Relaxed structures from a DFT study of interstitial Ni at the As core of the 90° Shockley partial in GaAs (F-43m)

They can include metastable forms and reference structures, such as a clean host or a free molecule. Learned potentials proposed many of the starting structures, and made any amorphous part.

The defect in the dipole's cell (As288Ga288Ni, charge -2, net moment 2 μB), relaxed in r2SCAN:
577
Lattice="19.6274 -19.6999 0.0151 21.968 19.6999 -0.0305 0 0 16.0337" pbc="T T T"
As 20.418 -16.837 0.019
Ga 22.707 -16 0.017
As 15.654 -13.567 0.015
As 22.614 -13.541 0.01
Ga 17.976 -12.735 0.016
As 10.97 -10.271 0.025
As 17.96 -10.271 0.011
Ga 20.282 -9.446 0.007
As 20.327 -6.987 0.006
Ga 15.704 -6.157 0.001
Ga 22.645 -6.154 0
Ga 8.603 -6.117 0.021
As 36.297 -3.845 0.019
As 8.515 -3.659 0.024
As 15.835 -3.698 -0.003
As 22.768 -3.698 0.002
Ga 3.831 -2.865 0.025
Ga 18.194 -2.882 0.001
Ga 25.087 -2.857 -0.005
As 18.526 -0.436 0.001
As 25.36 -0.407 0.007
As 38.271 -0.447 -0.01
Ga 1.141 0.408 0.038
Ga 20.847 0.411 -0.009
Ga 27.684 0.431 0.01
As 35.389 2.785 -0.013
As 21.128 2.861 -0.002
As 28.078 2.869 0.013
As 14.352 2.999 -0.01
Ga 16.635 3.743 -0.003
Ga 23.457 3.701 0.004
Ga 37.712 3.667 -0.018
As 30.558 6.12 0.027
As 16.709 6.177 -0.004
As 23.575 6.158 -0.002
Ga 32.909 6.931 0.014
Ga 19.004 6.981 -0.008
Ga 25.903 6.981 0.007
As 19.031 9.425 -0.008
As 25.946 9.441 -0.001
Ga 14.436 10.201 0
Ga 21.328 10.257 -0.007
Ga 28.272 10.265 0.008
As 14.427 12.639 0.005
As 21.299 12.707 -0.008
As 28.253 12.729 -0.004
Ga 16.725 13.432 0
Ga 23.598 13.54 -0.008
As 23.502 15.991 -0.009
Ga 18.897 16.794 -0.012
As 3.48 -0.415 0.094
Ga 7.918 0.4 0.063
Ga 35.959 0.362 0.065
Ga 30.471 3.638 0.064
Ga 13.883 0.617 0.274
Ga 11.641 0.612 1.309
Ni 32.827 -1.381 1.791
Ga 12.185 -6.06 1.946
As 12.248 -3.576 1.856
As 10.96 2.934 1.898
Ga 8.701 7.028 1.941
As 16.962 -16.834 2.021
Ga 19.266 -16 2.024
As 19.16 -13.543 2.018
As 26.043 -13.496 1.989
Ga 14.458 -12.769 2.023
Ga 21.466 -12.72 2.013
As 14.464 -10.28 2.013
As 21.44 -10.263 2.009
As 28.312 -10.238 1.98
Ga 30.623 -9.48 1.986
Ga 9.816 -9.395 2.031
Ga 16.797 -9.448 2.018
Ga 23.742 -9.427 2.006
As 16.843 -6.977 2.021
As 23.782 -6.975 2.002
As 30.612 -7.046 1.985
As 9.834 -6.901 2.019
Ga 32.905 -6.283 2.032
Ga 19.18 -6.162 2.013
Ga 26.09 -6.154 1.991
As 5.044 -3.666 2.035
As 19.308 -3.703 2.02
As 26.2 -3.703 1.985
Ga 35.241 -2.951 2.022
Ga 21.646 -2.866 2.007
Ga 28.506 -2.876 1.986
Ga 14.689 -2.819 1.981
As 21.917 -0.415 2.02
As 28.842 -0.44 1.95
Ga 17.494 0.399 2.032
Ga 24.249 0.431 2.006
Ga 39.332 0.415 2
As 31.707 2.717 2.022
As 4.232 2.875 2.008
As 17.706 2.856 2.001
As 24.597 2.876 2.012
Ga 34.139 3.524 2.006
Ga 20.008 3.687 2.005
Ga 26.965 3.692 2.035
Ga 6.485 3.761 1.965
Ga 13.203 3.821 1.967
As 34.095 6.043 2
As 20.124 6.142 1.998
As 13.264 6.242 1.993
As 27.065 6.158 2.015
Ga 15.572 6.979 1.998
Ga 22.431 6.981 2.002
Ga 29.418 6.953 2.04
As 15.588 9.413 2.001
As 22.477 9.438 1.999
As 29.457 9.44 2.014
Ga 17.885 10.218 2.003
Ga 24.789 10.275 2.002
As 17.864 12.656 2.009
As 24.773 12.733 1.999
Ga 20.141 13.518 1.997
Ga 27.089 13.575 2.003
As 20.041 15.968 1.997
Ga 22.315 16.811 1.993
As 22.014 19.268 2.005
As 32.913 -3.801 2.055
Ga 7.361 -2.788 2.071
As 34.952 -0.537 2.068
As 15.205 -0.407 2.061
Ga 4.668 0.428 2.079
As 7.05 -0.333 2.211
Ga 31.247 0.262 2.277
As 11.753 -0.363 3.636
Ga 11.199 -2.754 3.917
Ga 9.849 3.811 3.926
As 9.841 6.245 3.939
As 20.429 -16.827 4.034
Ga 22.72 -15.996 4.031
As 15.682 -13.543 4.026
As 22.615 -13.542 4.02
Ga 17.999 -12.721 4.024
Ga 24.906 -12.713 4.009
As 10.981 -10.273 4.025
As 17.976 -10.262 4.018
As 24.872 -10.265 4.006
Ga 27.168 -9.454 3.992
Ga 13.304 -9.402 4.009
Ga 20.293 -9.442 4.014
As 20.338 -6.985 4.011
As 27.179 -7.02 3.996
As 13.328 -6.91 3.987
Ga 29.485 -6.273 3.994
Ga 22.652 -6.151 4.005
Ga 15.685 -6.121 4.024
Ga 8.682 -6 4.029
As 29.512 -3.86 3.969
As 36.289 -3.79 4.045
As 15.781 -3.653 4.034
As 22.779 -3.698 4.002
As 8.712 -3.492 4.037
Ga 3.805 -2.871 4.028
Ga 18.163 -2.862 4.023
Ga 25.098 -2.867 3.99
As 3.47 -0.417 4.034
As 25.376 -0.419 3.988
As 38.285 -0.425 4.027
Ga 1.152 0.42 4.025
Ga 14.05 0.391 4.049
Ga 20.831 0.413 4.048
Ga 27.713 0.375 3.95
Ga 35.975 0.423 4.008
As 28.149 2.821 4.02
As 35.442 2.844 4.013
As 14.274 2.867 3.956
As 21.131 2.864 4.011
As 7.565 3.005 3.997
Ga 16.571 3.672 3.997
Ga 23.458 3.707 4.009
Ga 37.757 3.698 4
As 16.678 6.126 3.998
As 30.596 6.063 4.037
As 23.583 6.167 4.005
Ga 18.98 6.946 4.002
Ga 32.934 6.927 4.001
Ga 12.133 7.029 3.994
Ga 25.91 7.003 4.007
As 19.022 9.394 4.001
As 12.131 9.458 3.994
As 25.967 9.47 4.003
Ga 14.441 10.214 3.999
Ga 21.316 10.245 4.002
Ga 28.299 10.314 4.004
As 14.437 12.651 4.012
As 21.292 12.698 4.001
As 28.314 12.795 4
Ga 16.722 13.472 4.01
Ga 23.588 13.534 4.001
As 23.483 15.986 4
Ga 18.904 16.813 4.005
Ga 31.727 -2.919 4.088
As 18.494 -0.417 4.088
Ga 30.592 3.549 4.051
Ga 8.077 0.618 4.298
As 31.147 -0.572 4.655
Ga 10.313 0.606 5.332
As 28.877 -0.57 5.873
As 34.909 -0.462 5.95
As 10.934 2.933 5.907
Ga 19.267 -16.003 6.047
As 19.16 -13.544 6.035
As 26.038 -13.496 6.029
Ga 14.506 -12.714 6.03
Ga 21.465 -12.724 6.029
As 21.435 -10.267 6.022
As 14.487 -10.243 6.013
As 28.312 -10.245 5.996
Ga 30.614 -9.459 6.015
Ga 9.817 -9.396 6.024
Ga 16.818 -9.432 6.022
Ga 23.737 -9.436 6.01
As 16.862 -6.972 6.015
As 23.769 -6.987 6.011
As 30.618 -7.029 6.013
As 9.834 -6.903 6.029
Ga 32.917 -6.258 6.024
Ga 19.196 -6.158 6.016
Ga 26.075 -6.182 6.004
Ga 12.182 -6.061 6.011
As 32.899 -3.829 6.021
As 5.017 -3.692 6.023
As 19.328 -3.704 6.012
As 26.161 -3.739 6.002
As 12.236 -3.572 6.009
Ga 28.461 -2.968 5.965
Ga 21.668 -2.869 6.01
Ga 35.126 -2.929 6.01
Ga 7.321 -2.807 6.021
As 21.983 -0.422 6.02
Ga 24.306 0.43 6.001
Ga 39.361 0.42 6.042
As 4.222 2.88 6.03
As 17.681 2.852 6.01
As 24.609 2.88 6.004
Ga 13.224 3.72 5.969
Ga 19.996 3.677 6.008
Ga 26.97 3.696 5.986
Ga 34.245 3.682 6.032
Ga 6.487 3.762 6.028
As 20.117 6.134 6.007
As 34.152 6.149 6.011
As 13.25 6.171 5.985
As 27.068 6.162 6.002
Ga 8.703 7.015 5.962
Ga 15.552 6.957 5.996
Ga 22.426 6.975 6.004
Ga 29.416 6.97 6.002
As 15.58 9.398 5.997
As 22.473 9.431 6.004
As 29.455 9.451 6.002
Ga 17.88 10.208 6.001
Ga 24.784 10.265 6.003
As 17.866 12.649 6
As 24.764 12.721 6.003
Ga 20.142 13.52 6.005
Ga 27.076 13.557 5.997
As 20.05 15.973 6.007
Ga 22.326 16.82 6.011
As 22.061 19.282 6.027
As 16.962 -16.832 6.053
Ga 14.645 -2.79 6.062
As 6.762 -0.397 6.104
Ga 4.481 0.417 6.077
Ga 17.309 0.408 6.083
As 31.919 2.81 6.085
As 14.919 -0.338 6.205
Ga 32.635 0.413 6.28
As 10.206 -0.387 7.638
Ga 10.825 -2.776 7.916
Ga 27.826 0.425 7.935
Ga 35.975 0.404 7.937
Ga 9.865 3.78 7.929
Ga 22.707 -15.999 8.049
As 15.671 -13.549 8.044
As 22.614 -13.54 8.037
Ga 17.99 -12.725 8.042
Ga 24.896 -12.674 8.023
As 10.977 -10.251 8.035
As 17.969 -10.261 8.033
As 24.878 -10.231 8.018
Ga 13.315 -9.429 8.022
Ga 20.289 -9.441 8.028
Ga 27.182 -9.423 8.001
As 13.361 -6.952 7.996
As 20.333 -6.981 8.027
As 27.212 -6.978 8.009
Ga 22.652 -6.151 8.02
Ga 29.518 -6.183 8.018
Ga 8.604 -6.115 8.035
Ga 15.71 -6.15 8.023
As 36.278 -3.808 7.983
As 8.516 -3.658 8.04
As 15.839 -3.692 8.017
As 22.782 -3.693 8.021
As 29.577 -3.735 8.002
Ga 3.834 -2.864 8.045
Ga 18.201 -2.878 8.022
Ga 25.106 -2.857 8.008
As 18.535 -0.433 8.021
As 25.455 -0.411 7.972
As 38.27 -0.441 8.044
Ga 20.86 0.41 8.011
As 35.425 2.83 8.047
As 7.624 2.884 8.006
As 21.13 2.861 8.011
As 28.151 2.869 7.974
As 14.349 2.999 8.005
Ga 30.558 3.643 8.005
Ga 16.632 3.744 8.01
Ga 23.459 3.701 8.003
Ga 37.746 3.686 8.044
As 30.581 6.127 8
As 9.835 6.216 7.961
As 16.707 6.177 8.003
As 23.575 6.158 8.008
Ga 12.132 6.996 7.987
Ga 19.002 6.98 8.009
Ga 25.903 6.982 8.004
Ga 32.925 6.959 8.004
As 12.131 9.43 7.995
As 19.033 9.422 8.008
As 25.947 9.442 8.007
Ga 14.439 10.197 7.999
Ga 21.328 10.258 8.007
Ga 28.271 10.271 8.006
As 14.429 12.627 8.004
As 21.301 12.708 8.009
As 28.254 12.733 8.005
Ga 16.713 13.455 7.991
Ga 23.6 13.542 8.01
As 23.506 15.993 8.013
Ga 18.89 16.797 8.008
As 20.417 -16.834 8.063
Ga 31.9 -3.036 8.089
As 3.482 -0.413 8.128
Ga 1.143 0.411 8.102
Ga 7.919 0.402 8.082
Ga 13.881 0.616 8.292
As 32.474 -0.658 8.49
Ga 11.641 0.61 9.326
As 34.682 -0.659 9.717
As 12.249 -3.573 9.873
As 10.96 2.932 9.914
As 19.145 -13.562 10.047
As 26.042 -13.498 10.01
Ga 14.447 -12.778 10.047
Ga 21.453 -12.728 10.04
As 14.46 -10.287 10.036
As 21.436 -10.269 10.031
As 28.305 -10.243 10.002
Ga 16.793 -9.453 10.04
Ga 30.61 -9.481 10.014
Ga 9.816 -9.391 10.044
Ga 23.74 -9.427 10.027
As 30.609 -7.051 10.018
As 16.844 -6.981 10.042
As 23.785 -6.974 10.023
As 9.835 -6.898 10.036
Ga 32.921 -6.351 10.05
Ga 19.182 -6.164 10.033
Ga 12.185 -6.057 9.965
Ga 26.093 -6.148 10.013
As 19.316 -3.702 10.039
As 26.206 -3.694 10.014
Ga 35.152 -3.066 9.998
Ga 21.657 -2.864 10.025
Ga 28.519 -2.885 10.014
Ga 14.69 -2.817 9.999
As 21.963 -0.415 10.023
As 28.782 -0.429 9.992
Ga 17.496 0.402 10.048
Ga 24.317 0.426 9.99
As 4.237 2.871 10.032
As 17.707 2.861 10.016
As 24.608 2.877 10.001
Ga 34.067 3.572 10.022
Ga 20.011 3.689 10.019
Ga 26.97 3.691 9.99
Ga 6.487 3.76 9.986
Ga 13.203 3.819 9.983
As 20.125 6.143 10.014
As 34.071 6.073 10.007
As 13.265 6.238 10.008
As 27.068 6.158 10.003
Ga 8.698 7.024 9.963
Ga 15.575 6.97 10.007
Ga 22.434 6.981 10.014
Ga 29.412 6.978 10.008
As 15.591 9.4 10.001
As 22.477 9.437 10.014
As 29.453 9.456 10.009
Ga 17.881 10.226 10.009
Ga 24.791 10.27 10.014
As 17.855 12.667 10.005
As 24.774 12.729 10.016
Ga 20.135 13.518 10.01
Ga 27.09 13.57 10.018
As 20.038 15.961 10.012
Ga 22.308 16.81 10.011
As 21.962 19.257 10.04
As 16.941 -16.891 10.071
Ga 19.24 -16.02 10.07
As 32.919 -3.944 10.079
As 5.045 -3.67 10.054
Ga 7.362 -2.791 10.089
As 15.207 -0.405 10.078
Ga 4.675 0.424 10.107
Ga 31.063 0.417 10.124
As 31.624 2.824 10.051
As 7.055 -0.336 10.231
Ga 39.23 0.334 10.155
As 11.754 -0.363 11.654
Ga 11.198 -2.754 11.934
Ga 9.851 3.805 11.944
As 15.596 -13.666 12.047
As 22.616 -13.542 12.039
Ga 17.933 -12.79 12.045
Ga 24.908 -12.703 12.028
As 10.973 -10.27 12.046
As 17.944 -10.312 12.037
As 24.883 -10.25 12.025
Ga 20.269 -9.469 12.033
Ga 13.298 -9.407 12.029
Ga 27.18 -9.424 12.011
As 20.329 -7.004 12.03
As 27.209 -6.977 12.018
As 13.326 -6.913 12.005
Ga 22.646 -6.156 12.025
Ga 29.516 -6.188 12.019
Ga 15.682 -6.123 12.042
Ga 8.681 -6.004 12.048
As 36.32 -3.788 12.014
As 22.783 -3.699 12.023
As 29.589 -3.737 12.022
Ga 3.801 -2.879 12.045
Ga 18.164 -2.861 12.037
Ga 25.104 -2.857 12.018
As 37.932 -0.476 12.043
As 3.462 -0.425 12.049
As 25.392 -0.406 12.015
Ga 34.416 0.325 12.024
Ga 1.135 0.396 12.042
Ga 20.85 0.412 12.048
Ga 27.719 0.441 12.014
As 35.181 2.702 12.035
As 14.277 2.867 11.972
As 21.14 2.863 12.02
As 28.085 2.881 12.023
As 7.57 2.999 12.014
Ga 37.64 3.527 12.029
Ga 16.574 3.676 12.014
Ga 23.47 3.702 12.014
As 16.679 6.13 12.016
As 9.841 6.236 11.956
As 23.588 6.163 12.015
As 30.553 6.154 12.032
Ga 32.913 6.933 12.024
Ga 12.132 7.019 12.01
Ga 18.98 6.952 12.016
Ga 25.918 6.994 12.014
As 12.132 9.443 12.009
As 19.017 9.402 12.013
As 25.969 9.462 12.015
Ga 14.455 10.162 12.014
Ga 21.315 10.244 12.017
Ga 28.3 10.306 12.019
As 14.457 12.575 12.015
As 21.286 12.695 12.016
As 28.314 12.789 12.017
Ga 16.712 13.473 12.009
Ga 23.585 13.528 12.016
As 23.48 15.977 12.015
Ga 18.934 16.874 12.014
As 20.433 -16.843 12.056
Ga 22.72 -15.997 12.051
As 15.781 -3.655 12.051
As 8.712 -3.496 12.055
Ga 31.888 -2.956 12.051
As 32.065 -0.485 12.091
As 18.506 -0.416 12.097
Ga 14.052 0.392 12.065
Ga 30.464 3.69 12.051
Ga 8.083 0.613 12.315
Ga 10.317 0.604 13.351
Ga 39.254 0.327 13.923
As 10.937 2.93 13.925
Ga 19.233 -16.027 14.044
As 19.14 -13.567 14.046
As 26.038 -13.499 14.043
Ga 14.438 -12.787 14.043
Ga 21.451 -12.731 14.04
As 14.456 -10.295 14.026
As 21.432 -10.271 14.037
As 28.306 -10.253 14.01
Ga 16.79 -9.465 14.035
Ga 30.605 -9.476 14.022
Ga 23.737 -9.427 14.025
As 16.848 -6.996 14.029
As 23.78 -6.973 14.028
As 30.609 -7.05 14.02
As 9.832 -6.907 14.05
Ga 32.923 -6.36 14.013
Ga 19.183 -6.173 14.03
Ga 12.179 -6.062 14.028
Ga 26.089 -6.145 14.02
As 32.947 -3.961 13.996
As 5.017 -3.7 14.04
As 19.319 -3.714 14.026
As 26.198 -3.691 14.025
As 12.235 -3.573 14.026
Ga 35.18 -3.08 14.041
Ga 21.657 -2.874 14.025
Ga 28.511 -2.879 14.023
Ga 7.319 -2.811 14.038
As 21.972 -0.425 14.034
As 28.764 -0.423 14.047
Ga 24.29 0.433 14.023
As 4.229 2.875 14.041
As 17.686 2.856 14.026
As 24.592 2.882 14.028
Ga 13.227 3.717 13.986
Ga 20.004 3.678 14.022
Ga 26.941 3.712 14.036
Ga 6.49 3.759 14.041
As 20.12 6.136 14.021
As 34.063 6.062 14.041
As 13.254 6.166 14.001
As 27.058 6.172 14.03
Ga 8.701 7.009 13.975
Ga 15.556 6.952 14.023
Ga 22.431 6.971 14.021
Ga 29.403 6.981 14.048
As 15.582 9.39 14.031
As 22.473 9.428 14.02
As 29.449 9.457 14.032
Ga 17.877 10.215 14.017
Ga 24.787 10.257 14.021
As 17.855 12.656 14.014
As 24.762 12.713 14.019
Ga 20.135 13.518 14.022
Ga 27.076 13.548 14.016
As 20.043 15.962 14.016
Ga 22.315 16.815 14.023
As 22.007 19.267 14.022
As 16.93 -16.899 14.052
Ga 9.815 -9.4 14.05
Ga 14.644 -2.789 14.077
As 6.764 -0.401 14.117
Ga 4.485 0.412 14.083
Ga 17.313 0.41 14.093
Ga 31.064 0.418 14.066
As 31.6 2.831 14.07
Ga 34.047 3.557 14.051
As 14.922 -0.337 14.218
As 34.737 -0.689 14.285
As 32.568 -0.65 15.656
As 10.207 -0.388 15.656
Ga 31.889 -3.013 15.938
Ga 10.825 -2.777 15.933
Ga 9.867 3.779 15.945
Ga 24.896 -12.675 16.034
As 24.878 -10.231 16.031
Ga 13.306 -9.442 16.033
Ga 27.181 -9.423 16.013
As 13.356 -6.963 16.009
As 27.21 -6.978 16.019
Ga 29.514 -6.187 16.016
As 29.586 -3.744 16.019
As 7.625 2.883 16.021
As 9.836 6.214 15.975
Ga 12.134 6.991 16.001
As 12.132 9.425 16.003
